Cs2NiBr5 (P4/mmm)

This crystal was derived from Cs2CoF5 (P4/mmm; itself a constructed crystal) by replacing Co by Ni, then replacing F by Br.

Method
Structure relaxed by r2SCAN in our DFT code. Relaxed separately: the hybrid HSE06 (our DFT code), PBEsol (our DFT code) and local-orbital LDA+U (SIESTA; U = 5.5 eV on Ni 3d).

Computing times, on virtual CPUs of a shared AMD EPYC server
Method | k-points | One run
r2SCAN (our DFT code) | 4×4×4 | 1.8 min on 2 CPUs
PBEsol (our DFT code) | 4×4×4 | 53 s on 2 CPUs
LDA+U (SIESTA) | 4×4×4 | not given
rMS-RPBEl (VASP) | 4×4×4 | not given
r2SCAN+rVV10 (our DFT code) | 4×4×4 | 46 s on 2 CPUs
HSE06 (our DFT code) | 4×4×4 | 66 s on 16 CPUs
HISS (our DFT code) | 4×4×4 | 59 s on 12 CPUs
PBEsol+DMFT (w2dynamics) | 6×6×6 | not given
One run is the wall time to compute the 16-atom cell from scratch, at fixed geometry with those k-points, plus any analysis of its bands, orbitals and charges, which differs between methods. DMFT's k-points and times are for primitive cells, which can have fewer atoms, and one run covers its bands and all the iterations of its loop.

The formation energy's elemental references include the Br2 molecule. The spins were started antiparallel, and another order may lie lower.

Properties
Property | r2SCAN | HSE06 | PBEsol | LDA+U
Band gap (eV) | 0.56 | 1.10 | 0.22 | 0.00
Formation energy (eV/atom) | −1.400 | −1.318 | −1.232 | n/a
Volume per atom (Å³) | 37.34 | 38.49 | 35.14 | 31.74
Bulk modulus (GPa) | 12 | 10 | 12 | n/a
Shear modulus (GPa) | 7 | 6 | 8 | n/a
Debye temperature from elasticity (K) | 134 | 121 | 138 | n/a

In r2SCAN the conduction edge is mainly Br p and Ni d. Dynamical mean-field theory (PBEsol+DMFT in w2dynamics; U = 8.9 eV and J = 0.93 eV on Ni d; a static U of 3 eV on Br p) describes the paramagnet at 600 K. Such results depend on U and J, and some true Mott insulators stay metals. The paramagnet is a metal whose quasiparticles are damped, so its mass enhancement is rough. It has a mass enhancement of 2.9 and unscreened d moments of up to 0.9 μB.

Stability
At 0 K, PBEsol finds no imaginary vibration at the zone centre.

Structure
The crystal is tetragonal, P4/mmm (No. 123), with a = 7.476 Å, c = 5.346 Å. Its sites are Br 1b (0, 0, 1/2), 4j (0.227, 0.227, 0); Ni 1a (0, 0, 0); Cs 2e (0, 1/2, 1/2). Ni has 6 Br at 2.40 to 2.67 Å.